Relaxed structures from a DFT study of one Ga atom on free-standing monolayer 1H-TaS2 with one Ta vacancy

They can include metastable forms and reference structures, such as a clean host or a free molecule. Learned potentials proposed many of the starting structures, and made any amorphous part.

A slab (GaS32Ta15), relaxed in rev-vdW-DF2:
48
Lattice="13.3021 0 0 -6.6511 11.52 0 0 0 17" pbc="T T F"
S 3.346 1.968 6.275
S 8.296 4.826 6.316
S -1.682 4.873 6.289
S 1.632 4.891 6.285
S -3.297 7.676 6.287
S 0.003 7.712 6.342
S -1.624 10.544 6.283
S 9.947 1.873 6.383
S 6.682 1.955 6.368
S 5.002 4.863 6.37
S 3.324 7.726 6.435
S 6.564 7.735 6.384
S 1.673 10.594 6.43
S 4.985 10.595 6.599
S -0.022 1.853 6.726
S -5.085 10.628 6.71
Ta 3.539 0.083 7.845
Ta 1.816 3.07 7.848
Ta 6.604 0.036 7.922
Ta 4.997 2.917 7.899
Ta 8.303 2.983 7.933
Ta 11.429 3.063 7.874
Ta -0.032 5.798 7.905
Ta 3.302 5.752 7.923
Ta 6.703 5.752 7.933
Ta 9.94 5.769 7.906
Ta 8.345 8.424 7.867
Ta -1.673 8.65 7.903
Ta 1.582 8.636 7.97
Ta 4.912 8.687 8.039
Ta 3.297 11.483 8.037
S -0.045 1.793 8.899
S -5.157 10.641 8.884
S 3.302 1.94 9.453
S 6.653 1.959 9.473
S 9.976 1.954 9.525
S 1.608 4.819 9.498
S 4.991 4.835 9.471
S 8.309 4.834 9.534
S -1.679 4.854 9.5
S 3.252 7.629 9.521
S -3.316 7.692 9.495
S -0.052 7.683 9.509
S 6.654 7.72 9.521
S -1.701 10.56 9.496
S 1.553 10.581 9.524
S 4.585 10.363 9.874
Ga 6.506 11.458 10.725

A slab (GaS32Ta15), relaxed in rev-vdW-DF2:
48
Lattice="13.3021 0 0 -6.6511 11.52 0 0 0 17" pbc="T T F"
S 9.947 1.869 6.093
S -1.673 4.883 6.096
S 1.677 4.863 6.11
S 4.862 10.462 6.131
S 3.363 1.831 6.186
S 6.679 1.886 6.21
S 5.038 4.797 6.226
S 8.315 4.803 6.152
S -3.311 7.674 6.237
S -0.01 7.671 6.195
S -1.674 10.493 6.21
S 1.616 10.523 6.207
S 3.356 7.668 6.26
S 6.668 7.698 6.301
S -0.002 1.85 6.403
S -5.261 10.632 7.017
Ta 1.814 3.013 7.603
Ta 11.466 3.009 7.602
Ta 8.333 2.932 7.731
Ta -0.011 5.745 7.731
Ta 3.373 11.429 7.664
Ta 5.027 2.857 7.767
Ta 3.341 5.706 7.758
Ta 6.736 5.692 7.8
Ta 9.963 5.704 7.767
Ta -1.649 8.597 7.817
Ta 1.613 8.583 7.776
Ta -0.014 11.486 7.778
Ta 8.387 8.378 7.908
Ta 4.975 8.669 7.874
Ta -3.088 11.493 7.859
S -0.045 1.602 8.529
S -4.999 10.537 9.121
S 10.036 1.87 9.233
S 3.31 1.94 9.342
S 6.715 1.906 9.311
S -1.628 4.737 9.305
S 1.639 4.769 9.321
S 5.018 4.781 9.325
S 3.308 7.6 9.331
S 1.703 10.543 9.291
S 8.351 4.742 9.381
S -3.231 7.57 9.437
S 0.019 7.613 9.357
S 6.64 7.629 9.43
S -1.585 10.504 9.438
S 4.881 10.451 9.399
Ga 1.301 2.722 10.907

A slab (GaS32Ta15), relaxed in rev-vdW-DF2:
48
Lattice="13.3021 0 0 -6.6511 11.52 0 0 0 17" pbc="T T F"
S 9.945 1.939 6.626
S 0.01 2.033 6.626
S 4.898 10.497 6.637
S 6.609 1.899 6.698
S 1.696 4.813 6.673
S 4.993 4.797 6.723
S 8.315 4.848 6.701
S -1.705 4.894 6.679
S 3.334 7.645 6.67
S 1.558 10.547 6.682
S 3.294 1.827 6.829
S -0.051 7.711 6.76
S -3.381 7.764 6.816
S 6.717 7.754 6.83
S -1.76 10.563 6.822
S -5.303 10.744 7.326
Ta -1.575 2.894 8.106
Ta 3.354 11.442 8.107
Ta 1.638 2.932 8.245
Ta 8.256 2.914 8.212
Ta 0.038 5.726 8.248
Ta 1.713 8.616 8.247
Ta 4.933 8.628 8.247
Ta 6.624 0.009 8.297
Ta 5.016 2.909 8.305
Ta 6.638 5.723 8.305
Ta -3.337 5.788 8.297
Ta 3.304 5.774 8.278
Ta -1.687 8.646 8.382
Ta -4.933 8.604 8.523
Ta -3.267 11.495 8.524
Ga -6.422 11.386 9.401
S 10.033 1.889 9.655
S 6.686 1.923 9.847
S -1.649 4.765 9.778
S 1.68 4.81 9.846
S 8.332 4.77 9.844
S 0.047 7.654 9.82
S 3.326 7.659 9.85
S 1.698 10.563 9.776
S 3.299 1.965 9.908
S -0.003 2.085 9.922
S 4.978 4.805 9.868
S 6.601 7.68 9.908
S 4.842 10.479 9.92
S -3.25 7.588 9.983
S -1.543 10.536 9.977
S -4.651 10.367 10.374

A slab (GaS32Ta15), relaxed in rev-vdW-DF2:
48
Lattice="13.3021 0 0 -6.6511 11.52 0 0 0 17" pbc="T T F"
Ga 3.246 11.447 5.886
S 4.834 10.504 7.62
S -4.833 10.465 7.716
S 4.97 4.797 7.832
S 8.314 4.82 7.844
S 3.277 7.61 7.837
S 6.65 7.71 7.83
S 1.604 10.578 7.831
S 10.027 1.928 7.913
S 6.643 1.95 7.875
S 1.609 4.739 7.925
S -1.62 4.758 7.921
S -3.297 7.614 7.879
S -0.016 7.644 7.909
S -1.668 10.59 7.87
S 3.245 1.905 7.961
S -0.01 1.399 8.963
Ta 4.919 8.745 9.329
Ta -4.939 8.784 9.343
Ta 4.984 2.926 9.445
Ta 8.311 2.934 9.436
Ta 3.332 5.712 9.427
Ta 9.97 5.713 9.449
Ta 6.628 5.762 9.388
Ta -1.7 8.678 9.428
Ta 1.69 8.67 9.395
Ta 3.373 11.427 9.401
Ta -0.014 11.517 9.419
Ta 0.004 5.733 9.496
Ta -3.372 11.425 9.492
Ta 1.803 2.978 9.622
Ta 11.505 2.995 9.602
S 3.349 7.684 10.919
S 6.633 7.755 10.867
S 4.971 10.524 10.93
S 6.657 1.936 10.98
S 9.94 1.865 11.034
S -0.005 1.959 10.997
S 5.007 4.844 11.005
S 8.274 4.842 11.001
S -3.342 7.675 10.952
S 0.012 7.723 10.969
S -1.619 10.586 11.005
S 1.665 10.589 10.955
S 3.378 1.899 11.089
S -1.682 4.885 11.114
S 1.682 4.894 11.111
S -4.873 10.506 11.072

A slab (GaS32Ta15), relaxed in rev-vdW-DF2:
48
Lattice="13.3021 0 0 -6.6511 11.52 0 0 0 17" pbc="T T F"
S -3.224 7.597 6.74
S -1.54 10.514 6.74
S 3.278 2.005 6.825
S 0.028 7.664 6.841
S 6.554 7.678 6.826
S 6.71 1.914 6.868
S -1.63 4.774 6.919
S 1.631 4.804 6.927
S 4.973 4.809 6.904
S 8.349 4.752 6.868
S 3.306 7.706 6.927
S 1.702 10.545 6.919
S 10.037 1.885 6.983
S -4.94 10.532 6.987
S -0.007 1.905 7.124
S 4.998 10.574 7.124
Ta 3.614 0.075 8.245
Ta 8.393 8.352 8.245
Ta 5.058 2.837 8.415
Ta 6.723 5.721 8.415
Ta -3.31 5.767 8.439
Ta -1.636 8.625 8.395
Ta 0.002 11.503 8.439
Ta 1.685 2.947 8.525
Ta 8.312 2.881 8.476
Ta 3.3 5.775 8.465
Ta -0.012 5.855 8.486
Ta 1.575 8.603 8.487
Ta 4.941 8.587 8.526
Ta 9.837 0.002 8.576
Ta 11.568 3 8.575
Ga 12.737 0.326 8.981
S -5.159 10.659 9.083
S 3.336 1.872 9.964
S 6.654 1.911 10.018
S 4.998 4.794 9.965
S 8.323 4.802 10.018
S -3.339 7.731 9.971
S 6.698 7.695 9.965
S -1.713 10.546 9.97
S 9.958 1.931 10.118
S 1.645 4.843 10.064
S -1.685 4.898 10.082
S -0.054 7.711 10.072
S 3.28 7.673 10.065
S 1.566 10.531 10.083
S -0.004 2.172 10.259
S 4.767 10.437 10.26

A slab (GaS32Ta15), relaxed in rev-vdW-DF2:
48
Lattice="13.3021 0 0 -6.6511 11.52 0 0 0 17" pbc="T T F"
S -0.003 2.174 6.739
S 4.767 10.436 6.74
S 9.958 1.931 6.883
S 1.645 4.843 6.936
S -1.686 4.898 6.918
S -0.054 7.711 6.929
S 3.28 7.673 6.936
S 1.567 10.531 6.918
S 3.336 1.872 7.036
S 6.654 1.911 6.983
S 4.998 4.794 7.036
S 8.323 4.802 6.983
S -3.339 7.73 7.03
S 6.698 7.694 7.036
S -1.713 10.546 7.03
S -5.158 10.658 7.916
Ga 12.738 0.326 8.013
Ta 9.837 0.002 8.425
Ta 11.568 3 8.425
Ta 1.685 2.947 8.475
Ta 8.312 2.881 8.525
Ta 3.3 5.775 8.536
Ta -0.012 5.855 8.514
Ta 1.574 8.603 8.514
Ta 4.941 8.587 8.476
Ta 5.058 2.837 8.586
Ta 6.723 5.721 8.586
Ta -3.31 5.767 8.562
Ta -1.636 8.625 8.606
Ta 0.002 11.503 8.562
Ta 3.614 0.075 8.755
Ta 8.392 8.352 8.755
S -0.006 1.904 9.875
S 4.998 10.573 9.875
S 10.037 1.885 10.018
S -4.941 10.532 10.012
S 6.71 1.913 10.133
S -1.63 4.774 10.082
S 1.631 4.804 10.073
S 4.973 4.809 10.097
S 8.349 4.752 10.133
S 3.306 7.705 10.074
S 1.702 10.545 10.082
S 3.278 2.005 10.175
S 0.028 7.664 10.16
S 6.553 7.678 10.175
S -3.224 7.597 10.261
S -1.54 10.514 10.261

A slab (GaS32Ta15), relaxed in rev-vdW-DF2:
48
Lattice="13.3021 0 0 -6.6511 11.52 0 0 0 17" pbc="T T F"
Ga 8.407 2.765 5.934
S -4.765 10.412 7.625
S 4.844 10.404 7.602
S 6.703 1.897 7.832
S 5.016 4.741 7.779
S 8.371 4.759 7.788
S -3.238 7.549 7.803
S 3.333 7.543 7.797
S 0.046 7.587 7.845
S 6.698 7.643 7.753
S -1.606 10.534 7.796
S 1.692 10.535 7.782
S 3.295 1.86 7.898
S 10.089 1.868 7.887
S -1.567 4.694 7.868
S 1.658 4.689 7.878
S 0.033 1.345 8.912
Ta 6.672 5.722 9.335
Ta 1.742 8.627 9.341
Ta -4.894 8.731 9.255
Ta 4.98 8.712 9.252
Ta 5.014 2.88 9.399
Ta 8.375 2.877 9.42
Ta 3.385 5.649 9.385
Ta -3.271 5.668 9.391
Ta 0.045 5.684 9.439
Ta -1.647 8.621 9.355
Ta -3.311 11.376 9.413
Ta 0.049 11.432 9.355
Ta 3.434 11.356 9.385
Ta 1.848 2.924 9.569
Ta 11.558 2.952 9.569
S 6.696 7.704 10.799
S 0.045 1.897 10.948
S 6.702 1.872 10.916
S 8.325 4.804 10.939
S -3.293 7.641 10.878
S 3.39 7.635 10.865
S 0.054 7.675 10.906
S -1.582 10.528 10.936
S 1.693 10.53 10.92
S 3.422 1.835 11.031
S 9.991 1.819 11.01
S 5.064 4.787 10.956
S 4.955 10.441 10.957
S -4.852 10.455 10.967
S -1.639 4.843 11.066
S 1.723 4.84 11.059

A slab (GaS32Ta15), relaxed in rev-vdW-DF2:
48
Lattice="13.3021 0 0 -6.6511 11.52 0 0 0 17" pbc="T T F"
S -4.67 10.366 6.626
S -3.26 7.591 7.023
S -1.562 10.542 7.016
S 3.284 1.965 7.09
S -0.019 2.087 7.078
S 1.666 4.811 7.149
S 4.962 4.807 7.131
S 6.582 7.681 7.09
S 4.829 10.481 7.076
S 6.671 1.92 7.156
S -1.663 4.771 7.223
S 8.312 4.769 7.152
S 0.031 7.653 7.18
S 3.31 7.661 7.154
S 1.684 10.567 7.219
S 10.017 1.888 7.344
Ga -6.436 11.391 7.603
Ta -4.955 8.603 8.473
Ta -3.283 11.492 8.475
Ta -1.693 8.66 8.619
Ta 4.997 2.911 8.693
Ta 6.622 5.724 8.693
Ta 3.286 5.773 8.722
Ta 9.94 5.78 8.702
Ta -0.045 11.514 8.702
Ta 1.628 2.936 8.752
Ta 8.241 2.914 8.786
Ta 0.032 5.73 8.753
Ta 1.695 8.626 8.751
Ta 4.914 8.639 8.754
Ta -1.597 2.897 8.891
Ta 3.342 11.437 8.891
S -5.318 10.739 9.676
S 3.278 1.827 10.169
S -0.067 7.709 10.241
S -3.392 7.764 10.176
S 6.7 7.756 10.169
S -1.779 10.567 10.184
S 6.595 1.896 10.296
S 1.682 4.811 10.33
S 4.977 4.798 10.276
S 8.294 4.848 10.3
S -1.719 4.899 10.318
S 3.315 7.647 10.326
S 1.546 10.551 10.32
S 9.931 1.938 10.371
S -0.006 2.031 10.362
S 4.88 10.496 10.374

A slab (GaS32Ta15), relaxed in rev-vdW-DF2:
48
Lattice="13.3021 0 0 -6.6511 11.52 0 0 0 17" pbc="T T F"
S 3.345 1.94 6.628
S -0.017 2.038 6.637
S -4.901 10.507 6.627
S 6.676 1.902 6.701
S -1.709 4.817 6.672
S 4.98 4.848 6.696
S 8.299 4.802 6.737
S 1.697 4.904 6.683
S -3.343 7.653 6.676
S -1.566 10.555 6.684
S 9.996 1.835 6.834
S 0.047 7.715 6.755
S 3.369 7.767 6.82
S 6.581 7.761 6.835
S 1.758 10.568 6.816
S 5.278 10.737 7.325
Ta 1.585 2.906 8.112
Ta -3.355 11.446 8.115
Ta -1.637 2.932 8.241
Ta 5.034 2.919 8.216
Ta -0.054 5.736 8.245
Ta -1.714 8.63 8.248
Ta -4.934 8.659 8.245
Ta 6.687 0.01 8.299
Ta 8.27 2.899 8.311
Ta 6.642 5.731 8.31
Ta -3.306 5.783 8.279
Ta 3.35 5.786 8.298
Ta 1.675 8.66 8.378
Ta 4.934 8.601 8.532
Ta 3.247 11.508 8.537
Ga 6.412 11.393 9.39
S 3.259 1.892 9.663
S -1.688 4.813 9.846
S 1.641 4.776 9.775
S -3.337 7.669 9.845
S -0.05 7.657 9.819
S -1.702 10.571 9.778
S 6.598 1.925 9.852
S 9.998 1.978 9.913
S 0 2.089 9.921
S 4.961 4.771 9.856
S 8.316 4.812 9.861
S 6.699 7.688 9.912
S -4.85 10.493 9.928
S 3.232 7.594 9.981
S 1.534 10.537 9.988
S 4.643 10.372 10.373

A slab (GaS32Ta15), relaxed in rev-vdW-DF2:
48
Lattice="13.3021 0 0 -6.6511 11.52 0 0 0 17" pbc="T T F"
S 4.642 10.372 6.625
S 3.224 7.597 7.023
S 1.533 10.543 7.002
S 6.595 1.923 7.146
S 9.994 1.98 7.083
S -0.002 2.092 7.079
S -1.69 4.815 7.148
S 4.962 4.77 7.136
S 8.313 4.816 7.136
S 6.699 7.69 7.083
S -4.854 10.495 7.065
S 1.637 4.782 7.223
S -3.339 7.673 7.155
S -0.052 7.658 7.176
S -1.707 10.575 7.213
S 3.257 1.892 7.329
Ga 6.408 11.397 7.607
Ta 4.936 8.6 8.465
Ta 3.243 11.507 8.459
Ta 1.665 8.675 8.619
Ta 6.683 -0.001 8.696
Ta 8.264 2.902 8.684
Ta 6.634 5.734 8.686
Ta -3.308 5.783 8.716
Ta 3.361 5.779 8.699
Ta -1.711 8.641 8.746
Ta -1.648 2.936 8.755
Ta 5.028 2.921 8.778
Ta -0.06 5.743 8.752
Ta -4.935 8.668 8.753
Ta 1.594 2.909 8.882
Ta -3.36 11.445 8.879
S 5.274 10.736 9.671
S 9.991 1.837 10.161
S 0.045 7.716 10.242
S 3.362 7.768 10.171
S 6.58 7.763 10.163
S 1.757 10.574 10.185
S 6.672 1.9 10.291
S -0.018 2.039 10.346
S -1.712 4.819 10.327
S 4.983 4.847 10.304
S 8.296 4.805 10.258
S 1.693 4.91 10.311
S -3.342 7.657 10.315
S -1.571 10.559 10.315
S 3.343 1.939 10.368
S -4.902 10.509 10.375

A slab (S32Ta15), relaxed in rev-vdW-DF2:
47
Lattice="13.3021 0 0 -6.6511 11.52 0 0 0 17" pbc="T T F"
S 0.012 2.103 6.674
S -4.844 10.488 6.698
S 3.349 1.931 6.784
S 1.715 4.877 6.828
S -1.579 10.572 6.841
S 6.679 1.903 6.877
S -1.678 4.807 6.859
S 4.994 4.839 6.871
S 8.304 4.806 6.88
S -3.338 7.684 6.867
S 0.029 7.701 6.94
S 9.993 1.883 6.982
S 3.381 7.718 6.955
S 6.628 7.737 6.993
S 1.71 10.592 6.959
S 5.058 10.609 7.043
Ta 1.56 2.851 8.274
Ta -3.41 11.438 8.284
Ta 4.989 2.894 8.394
Ta 0.011 5.684 8.415
Ta -3.315 5.773 8.404
Ta -1.718 8.68 8.424
Ta -1.55 2.852 8.468
Ta 8.283 2.903 8.469
Ta 6.642 5.749 8.476
Ta 3.32 5.759 8.46
Ta -4.955 8.75 8.494
Ta 1.73 8.673 8.499
Ta -0.007 11.508 8.47
Ta 4.963 8.758 8.582
Ta 3.426 11.432 8.563
S 3.259 1.885 9.843
S -0.025 1.894 9.94
S 6.614 1.922 10.011
S 9.982 1.944 10.022
S 1.648 4.725 9.958
S -1.693 4.809 9.977
S 4.97 4.771 10.015
S 8.336 4.817 10.019
S -3.329 7.648 9.992
S -0.029 7.658 9.951
S 6.672 7.681 10.047
S -4.996 10.545 9.98
S -1.733 10.579 9.967
S 3.289 7.603 10.072
S 1.584 10.566 10.067
S 4.745 10.418 10.326
